Relaxed structures: amorphous Si55B35Ge10 oxide

A learned potential made each cell by melting and quenching, and DFT then relaxed it at 0 K.

A cell of the glass, with its volume free (B12Ge4O64Si19), relaxed in r2SCAN+rVV10:
99
Lattice="11.1318 0 0 0 11.1318 0 0 0 11.1318" pbc="T T T"
O 6.408 3.607 0.305
O 1.794 7.913 0.327
O 8.387 7.753 0.518
O 4.488 9.525 0.739
O 11.119 3.867 0.752
O 10.829 6.878 0.812
B 0.502 8.008 0.768
O 1.878 1.522 0.959
O 6.131 6.644 1.114
O 0.02 9.247 1.104
B 6.688 3.632 1.645
Si 7.515 7.163 1.785
B 5.049 9.529 1.982
O 8.791 10.157 2.02
O 7.993 3.498 2.06
B 0.161 3.853 2.103
O 6.161 10.293 2.165
O 3.848 2.607 2.26
Si 2.302 2.169 2.373
O 8.497 6.071 2.418
Si 10.321 9.728 2.412
O 5.76 3.91 2.608
O 1.337 3.442 2.665
O 10.912 0.002 2.976
B 4.51 3.552 2.993
O 10.313 4.244 2.971
Si 8.746 4.598 2.986
O 4.56 8.697 2.971
O 7.056 8.005 3.116
Ge 7.566 10.543 3.208
O 10.504 8.443 3.401
O 2.084 1.109 3.567
O 6.974 0.942 3.828
Si 5.661 8.091 3.998
O 3.912 4.096 4.081
Si 0.695 0.548 4.175
O 8.073 4.631 4.467
B 10.495 7.814 4.621
O 8.46 9.976 4.611
O 5.204 6.692 4.662
O 11.11 6.598 4.79
O 0.028 1.679 5.096
B 7.769 3.449 5.077
O 0.946 10.362 5.079
Si 6.323 1.383 5.247
O 5.939 9.131 5.219
O 6.496 3.015 5.306
O 4.732 1.091 5.359
O 8.774 2.584 5.38
Si 3.416 4.347 5.585
O 2.054 5.209 5.563
O 9.87 8.382 5.694
B 9.188 9.567 5.684
O 10.807 4.165 5.92
Si 0.514 5.542 5.903
Si 10.26 2.66 5.996
B 5.151 6.358 6.014
B 1.67 10.43 6.218
O 3.173 2.949 6.369
O 4.523 5.226 6.401
O 2.422 0.413 6.493
O 7.013 0.681 6.507
Si 3.681 1.423 6.554
Si 5.75 8.828 6.829
O 9.223 10.335 6.821
O 5.682 7.207 6.96
O 1.598 9.345 7.042
O 4.344 9.485 7.245
O 0.385 6.158 7.401
O 10.113 2.138 7.523
Si 7.83 10.837 7.485
O 6.946 9.484 7.682
O 4.406 1.235 8.001
Ge 2.893 9.316 8.191
O 8.152 0.543 8.834
Ge 8.984 2.08 8.866
O 7.818 3.421 8.912
Si 0.128 5.845 8.951
O 2.952 7.84 9.032
O 10.781 4.322 9.247
O 2.757 10.673 9.267
Si 4.057 0.526 9.416
O 10.115 6.889 9.51
O 6.305 5.788 9.74
O 1.505 5.893 9.812
O 5.261 10.673 9.91
O 1.476 2.609 10.036
Ge 7.364 4.474 10.237
O 5.644 8.329 10.196
O 9.962 2.119 10.307
Si 2.539 7.002 10.346
Si 0.014 3.233 10.403
O 3.606 1.64 10.48
Si 5.492 6.785 10.741
B 5.162 9.531 10.666
B 2.321 1.918 10.855
O 3.927 6.379 10.894
O 8.76 5.241 10.988
Si 9.494 6.702 11.019

A cell of the glass, with its volume free (B12Ge3O62Si19), relaxed in r2SCAN+rVV10:
96
Lattice="11.0077 0 0 0 11.0077 0 0 0 11.0077" pbc="T T T"
O 10.257 1.282 0.134
Si 0.724 0.605 0.331
O 6.971 4.839 0.251
O 0.623 9.998 0.485
O 6.834 2.275 0.846
O 1.829 7.719 0.895
B 2.936 6.932 0.988
O 9.364 7.313 1.055
Si 0.109 4.783 1.337
O 1.417 3.845 1.35
Si 6.56 3.782 1.389
O 6.889 9.167 1.473
O 1.32 1.255 1.676
O 4.989 3.753 1.804
O 9.849 4.003 1.989
O 3.296 6.402 2.185
O 0.315 6.118 2.261
Si 1.773 2.634 2.396
Si 10.028 7.072 2.526
B 4.615 2.708 2.615
O 3.315 2.405 2.732
O 7.366 4.131 2.731
Si 6.614 9.21 3.077
Si 8.851 4.513 3.172
O 5.536 1.983 3.312
O 10.39 8.44 3.304
O 8.998 6.134 3.365
O 5.846 10.625 3.372
B 6.332 0.904 3.5
O 5.787 7.921 3.616
O 7.646 1.124 3.803
O 1.14 3.041 3.839
Ge 2.869 6.662 3.846
O 7.975 9.112 3.921
O 2.365 8.36 4.116
O 9.712 10.986 4.164
Si 9.52 9.384 4.299
O 9.244 3.773 4.542
O 1.646 5.597 4.478
B 8.674 0.781 4.629
O 4.273 5.988 4.657
B 2.967 9.303 4.907
Si 1.551 4.078 5.043
Ge 5.716 6.874 5.05
O 2.496 10.57 5.161
O 7.119 5.854 5.34
O 4.127 8.95 5.564
O 2.925 3.69 5.767
O 9.746 8.975 5.848
O 8.676 1.173 5.929
Si 9.759 4.194 6.022
O 4.039 1.627 6.13
O 0.348 4.077 6.121
B 8.139 6.384 6.103
O 9.299 5.715 6.34
Si 2.918 0.515 6.441
B 3.902 2.987 6.382
B 8.197 2.185 6.722
O 5.307 7.355 6.723
O 7.984 7.62 6.657
B 4.192 8.114 6.654
B 8.898 8.613 6.86
O 1.606 1.349 6.984
O 9.032 3.215 7.063
O 6.917 2.204 7.179
O 4.743 3.623 7.252
O 3.13 8.033 7.524
O 3.395 10.594 7.722
O 0.944 9.857 7.872
O 8.936 9.285 8.035
Si 6.04 3.2 8.128
Si 2.461 9.336 8.224
Ge 0.794 0.571 8.314
O 10.155 1.057 8.472
O 6.856 4.529 8.611
B 8.415 9.442 9.277
O 5.575 2.358 9.458
O 7.969 1.536 9.692
O 8.529 6.332 9.74
O 7.24 8.947 9.741
Si 7.054 5.595 9.826
O 5.82 6.623 9.794
O 2.361 8.992 9.781
Si 9.375 0.811 9.876
O 1.519 0.882 9.917
O 10.908 7.812 10.056
O 9.109 10.249 10.142
Si 6.544 1.523 10.458
B 4.838 7.246 10.509
Si 9.852 6.691 10.627
O 6.009 0.032 10.779
Si 1.135 8.637 10.776
O 10.704 5.311 10.865
O 3.721 6.585 10.914
O 4.958 8.576 10.86
Si 6.309 9.454 10.986

A cell of the glass, with its volume free (B12Ge4O64Si19), relaxed in r2SCAN+rVV10:
99
Lattice="11.0846 0 0 0 11.0846 0 0 0 11.0846" pbc="T T T"
O 9.927 2.754 0.069
Si 8.106 9.256 0.088
Si 0.359 3.248 0.162
O 2.169 0.287 0.296
O 7.558 3.172 0.251
O 2.024 7.122 0.332
Si 5.787 7.115 0.382
O 0.524 4.843 0.491
O 9.586 8.816 0.539
O 6.409 5.647 0.558
B 10.025 7.522 0.628
O 6.984 8.195 0.568
Si 1.996 5.543 0.7
B 6.823 0.383 0.778
Ge 3.115 8.346 0.971
O 7.881 10.63 0.959
O 1.233 2.463 1.311
Ge 7.388 4.483 1.377
O 4.593 7.52 1.409
Si 2.279 1.251 1.593
O 3.879 1.666 1.717
O 9.022 4.905 1.742
O 6.247 1.154 1.754
O 10.459 7.068 1.843
B 4.94 0.86 2.053
O 2.384 5.296 2.252
O 2.408 8.971 2.423
O 4.737 10.69 2.601
Si 10.034 5.74 2.666
O 1.889 0.455 2.936
O 6.56 4.074 2.867
B 1.548 4.646 3.123
O 0.212 4.877 3.179
O 6.581 6.379 3.428
Si 2.14 10.068 3.589
B 6.411 5.083 3.794
O 2.068 3.722 3.967
O 9.273 6.097 4.039
B 6.542 7.632 3.977
O 5.3 8.205 4.075
Ge 5.038 9.927 4.169
O 7.697 8.295 4.317
O 0.762 9.645 4.328
O 3.368 10.099 4.708
O 8.513 2.906 4.905
O 9.327 10.337 4.959
O 6.522 10.505 4.953
O 6.157 4.724 5.092
Si 7.891 9.623 5.25
Si 10.899 10.366 5.428
Si 2.419 3.713 5.529
O 0.467 0.76 5.592
O 3.877 3.034 5.598
Ge 6.922 3.248 5.635
Si 9.546 6.09 5.611
O 5.888 1.875 5.784
O 2.524 5.253 6.028
O 10.565 7.26 5.98
B 4.566 2.01 6.133
O 10.138 4.664 6.131
B 0.353 1.911 6.296
Si 9.265 3.314 6.339
O 1.356 2.831 6.366
O 8.125 6.303 6.363
O 7.981 9.187 6.822
O 10.235 2.178 6.918
O 0.022 9.619 6.859
O 4.039 1.155 7.063
O 7.849 3.533 7.169
O 1.742 7.573 7.177
Si 0.201 8.05 7.188
Si 2.599 6.217 7.33
O 4.11 6.695 7.618
B 7.897 6.198 7.702
O 6.989 0.115 8.098
O 5.78 8.775 8.119
O 6.624 6.272 8.15
Si 7.18 9.602 8.166
O 1.964 5.319 8.526
Si 5.374 7.231 8.45
Si 4.136 1.659 8.602
O 8.92 6.079 8.613
O 10.649 7.737 8.641
O 3.357 3.066 8.68
O 5.656 2.167 8.892
Si 6.863 1.187 9.298
B 9.819 6.861 9.278
Si 2.345 4.039 9.43
O 3.628 0.441 9.521
O 8.014 9.293 9.538
O 8.331 1.798 9.65
O 1.06 3.106 9.788
O 5.063 7.154 10.025
O 6.28 0.408 10.606
O 9.901 6.702 10.631
B 3.095 10.801 10.552
B 8.643 2.615 10.714
O 2.97 4.666 10.807
O 3.48 9.501 10.766

A cell of the glass, with its volume free (B12Ge3O62Si19), relaxed in r2SCAN+rVV10:
96
Lattice="11.3245 0 0 0 11.3245 0 0 0 11.3245" pbc="T T T"
O 10.666 3.765 0.263
B 10.348 5.105 0.353
O 1.864 3.597 0.854
O 0.541 8.102 0.938
O 4.279 9.402 0.891
O 5.1 6.904 1.128
O 0.135 11.173 1.067
Si 5.918 5.509 1.237
O 9.513 5.628 1.284
O 4.998 4.305 1.804
Si 4.297 8.101 1.855
O 2.811 7.561 2.193
O 7.112 5.699 2.299
Si 1.575 3.773 2.436
Si 1.325 8.139 2.372
O 0.783 5.181 2.602
Si 8.659 6.011 2.585
Si 0.058 10.636 2.586
O 1.35 9.685 2.839
O 10.051 9.761 2.758
O 0.684 2.526 2.936
O 8.742 7.566 2.998
O 4.968 8.546 3.22
O 2.918 3.836 3.305
Si 4.517 3.967 3.313
O 0.517 7.31 3.519
O 0.033 0.432 3.75
B 0.508 5.961 3.693
Si 8.99 9.001 3.693
O 9.154 5.075 3.815
O 7.681 9.939 3.756
O 5.091 2.555 3.855
B 0.436 1.706 3.993
O 4.988 5.201 4.26
O 7.57 3.075 4.391
B 5.49 8.666 4.453
B 6.728 10.624 4.479
O 6.804 0.644 4.628
Si 6.315 2.15 4.836
O 0.203 5.411 4.912
Si 8.353 4.344 5.013
O 5.673 9.927 4.979
O 6.02 7.589 5.093
O 9.533 8.788 5.212
O 0.622 2.138 5.27
Si 5.831 6.017 5.371
O 7.293 5.404 5.615
O 2.373 5.7 5.687
B 1.082 5.28 5.926
O 3.114 8.836 5.888
O 9.261 3.772 6.215
O 5.843 2.505 6.357
B 0.295 2.051 6.586
O 5.056 5.921 6.783
Si 9.192 9.02 6.763
B 2.436 9.258 6.814
O 7.95 10.07 6.929
O 10.347 1.852 7.049
B 9.243 2.656 7.023
O 0.709 4.728 7.129
Ge 3.391 5.695 7.105
O 1.299 2.233 7.519
O 8.714 7.656 7.516
O 10.486 9.604 7.524
O 1.72 9.791 7.77
B 6.922 9.88 7.826
O 8.208 2.306 7.851
O 3.157 4.143 7.901
Ge 6.492 2.653 7.975
Si 1.594 3.722 8.083
O 2.786 6.979 8.117
O 6.118 10.939 8.094
B 7.615 7.589 8.334
O 6.763 8.676 8.476
O 6.188 4.212 8.644
Si 0.326 9.552 8.624
O 7.384 6.467 9.046
B 5.554 0.285 9.147
O 5.675 1.647 9.149
O 0.367 8.126 9.358
O 1.17 3.919 9.615
Si 6.201 5.508 9.579
O 4.776 6.282 9.607
Si 3.442 7.174 9.591
O 0.154 10.707 9.726
O 3.645 8.763 9.778
O 4.897 11.025 10.188
O 0.837 1.652 10.736
O 10.892 5.93 10.725
O 2.376 6.644 10.703
Ge 0.718 7.201 10.785
Si 3.81 10.012 10.798
Si 0.902 0.073 10.991
Si 0.787 3.224 11.017
O 2.409 10.799 11.018
O 6.513 5.114 11.119

A cell of the glass, with its volume free (B12Ge3O62Si19), relaxed in r2SCAN+rVV10:
96
Lattice="11.2682 0 0 0 11.2682 0 0 0 11.2682" pbc="T T T"
O 5.28 6.88 0.039
O 1.014 5.298 0.109
Si 9.693 10.976 0.137
O 6.99 2.15 0.172
O 5.151 4.223 0.237
Si 8.564 2.549 0.278
O 2.2 0.734 0.605
O 9.334 1.193 0.62
Ge 1.321 2.231 0.612
O 2.487 3.515 0.637
B 2.226 4.863 0.582
O 8.56 9.993 0.708
Si 1.482 10.539 0.715
O 11.135 10.63 0.775
Si 4.807 5.622 0.942
O 3.178 5.737 0.998
O 8.907 3.543 1.517
O 6.367 9.054 1.76
O 0.315 2.381 1.999
Si 7.69 9.922 2.052
O 1.998 10.009 2.153
O 5.527 5.633 2.398
B 5.172 9.1 2.396
O 7.269 0.104 2.629
O 4.56 10.26 2.736
B 8.899 3.059 2.815
O 4.613 7.958 2.894
O 8.576 9.105 3.136
B 0.019 2.632 3.309
O 7.733 2.578 3.329
Si 3.057 10.412 3.316
O 10.011 3.01 3.611
Si 5.461 6.755 3.568
O 3.134 0.631 3.941
Si 7.183 1.159 3.854
O 2.154 4.646 3.941
O 2.223 6.986 3.894
B 1.5 5.84 4.002
O 6.877 7.31 4.126
O 0.133 5.914 4.231
O 5.659 1.464 4.309
O 0.91 2.442 4.337
Si 8.218 8.176 4.406
B 10.727 7.102 4.485
O 9.379 7.067 4.608
O 2.631 9.492 4.581
O 0.137 8.293 4.65
O 4.666 6.195 4.857
Si 1.755 8.194 4.873
O 8.133 0.538 5.029
Si 4.195 1.307 4.98
Si 2.002 3.427 5.008
O 3.426 2.707 5.319
O 8.057 9.179 5.671
Si 8.092 10.708 6.226
O 4.443 0.421 6.327
O 1.453 4.117 6.38
O 1.937 7.793 6.418
Ge 4.959 6.395 6.544
O 5.942 5.024 6.932
O 5.619 7.961 6.984
B 5.322 10.903 7.032
O 6.693 11.017 6.982
O 9.392 10.844 7.199
O 3.493 6.338 7.49
B 2.602 7.39 7.526
Si 0.923 4.026 7.886
O 4.82 9.974 7.9
O 10.583 3.745 8.006
B 5.292 8.705 8.117
O 8.205 4.744 8.19
O 0.132 0.913 8.333
Si 6.611 4.803 8.38
Si 10.46 10.856 8.416
O 0.224 9.595 8.453
O 1.607 2.745 8.617
O 1.167 5.407 8.729
O 2.434 8.073 8.692
O 6.055 3.397 8.974
B 0.696 1.849 9.142
Si 9.465 4.271 9.059
O 6.264 6.034 9.347
O 5.376 8.243 9.392
Si 1.204 8.778 9.465
O 9.639 10.851 9.803
O 10.092 5.49 9.919
B 5.636 7.056 10.005
O 8.985 3.154 10.114
Si 0.361 5.962 10.055
O 0.361 7.562 10.129
O 4.47 1.637 10.404
O 0.316 1.984 10.459
Ge 5.687 2.891 10.587
O 1.812 9.681 10.657
B 4.53 0.395 10.836
O 4.6 10.502 11.194

A cell of the glass, with its volume free (B12Ge4O64Si19), relaxed in r2SCAN+rVV10:
99
Lattice="11.3881 0 0 0 11.3881 0 0 0 11.3881" pbc="T T T"
O 11.227 5.049 0.24
O 1.883 6.189 0.44
Si 5.589 10.653 0.419
O 8.581 4.692 0.539
O 7.33 6.986 0.552
O 9.068 8.92 0.713
O 6.087 2.586 0.773
O 6.729 0.306 0.907
O 4.111 4.478 0.876
B 11.31 2.056 1.089
Ge 3.261 5.905 1.436
O 4.253 7.323 1.403
B 6.649 1.529 1.48
Si 7.709 5.699 1.469
Si 5.331 3.751 1.641
O 10.504 10.906 1.639
O 10.208 2.622 1.7
O 5.226 9.688 1.662
O 0.745 1.203 1.787
O 6.416 4.908 2.022
Si 9.65 9.578 2.068
B 0.287 11.381 2.202
Si 4.839 8.366 2.497
O 8.68 6.192 2.693
O 7.019 1.681 2.807
B 10.138 3.232 2.919
O 4.803 2.937 2.958
O 10.711 8.674 2.951
O 2.663 5.671 3.059
O 8.524 10.049 3.15
O 6.164 7.751 3.195
O 0.979 10.681 3.154
O 8.917 3.624 3.438
O 11.305 3.476 3.611
O 3.773 8.616 3.705
Si 5.944 2.227 3.895
Si 0.279 9.476 4.006
Ge 8.636 5.216 4.162
B 3.344 5.754 4.241
O 4.563 5.177 4.42
B 8.322 9.619 4.44
Si 6.847 7.476 4.639
O 5.329 0.977 4.722
O 8.253 8.271 4.708
O 1.38 8.603 4.741
O 7.162 5.896 4.85
O 6.437 3.39 4.934
Si 0.485 2.92 5.015
Si 2.894 8.174 5.016
O 0.056 1.359 5.111
O 2.084 3.162 5.062
O 2.879 6.57 5.231
O 10.733 10.1 5.197
O 8.02 10.487 5.44
O 9.76 5.331 5.481
Si 5.245 4.314 5.6
O 5.868 8.026 5.784
B 5.795 0.402 5.868
B 3.005 2.595 5.904
O 4.186 3.2 6.124
Ge 11.002 0.098 6.226
O 11.219 3.674 6.292
B 9.994 4.265 6.331
O 5.275 10.605 6.272
O 3.477 8.804 6.396
O 2.749 1.413 6.541
O 6.841 0.975 6.582
Si 5.05 9.072 6.701
O 5.635 5.171 6.914
Si 8.027 11.268 6.863
O 9.518 0.485 7.063
O 9.025 3.753 7.147
O 0.887 11.169 7.388
Si 2.009 0.862 7.861
B 6.09 4.676 8.097
O 5.554 8.835 8.227
O 7.633 10.413 8.178
O 1.23 2.114 8.568
Si 8.41 3.882 8.632
O 7.3 5.091 8.605
O 5.435 3.623 8.704
O 3.107 0.255 8.898
B 6.152 2.518 9.119
O 7.541 2.551 9.06
Si 6.797 9.397 9.125
O 5.455 1.412 9.511
O 9.64 4.255 9.607
O 7.871 8.322 9.678
Si 3.983 0.988 10.077
Ge 1.518 2.765 10.153
O 1.644 4.502 10.173
O 6.175 9.945 10.498
O 3.1 2.222 10.647
O 9.61 6.744 10.643
Si 9.776 5.157 10.944
Si 8.463 7.797 11.082
O 0.17 2.329 11.167
B 1.118 5.247 11.199
O 4.227 0.004 11.335
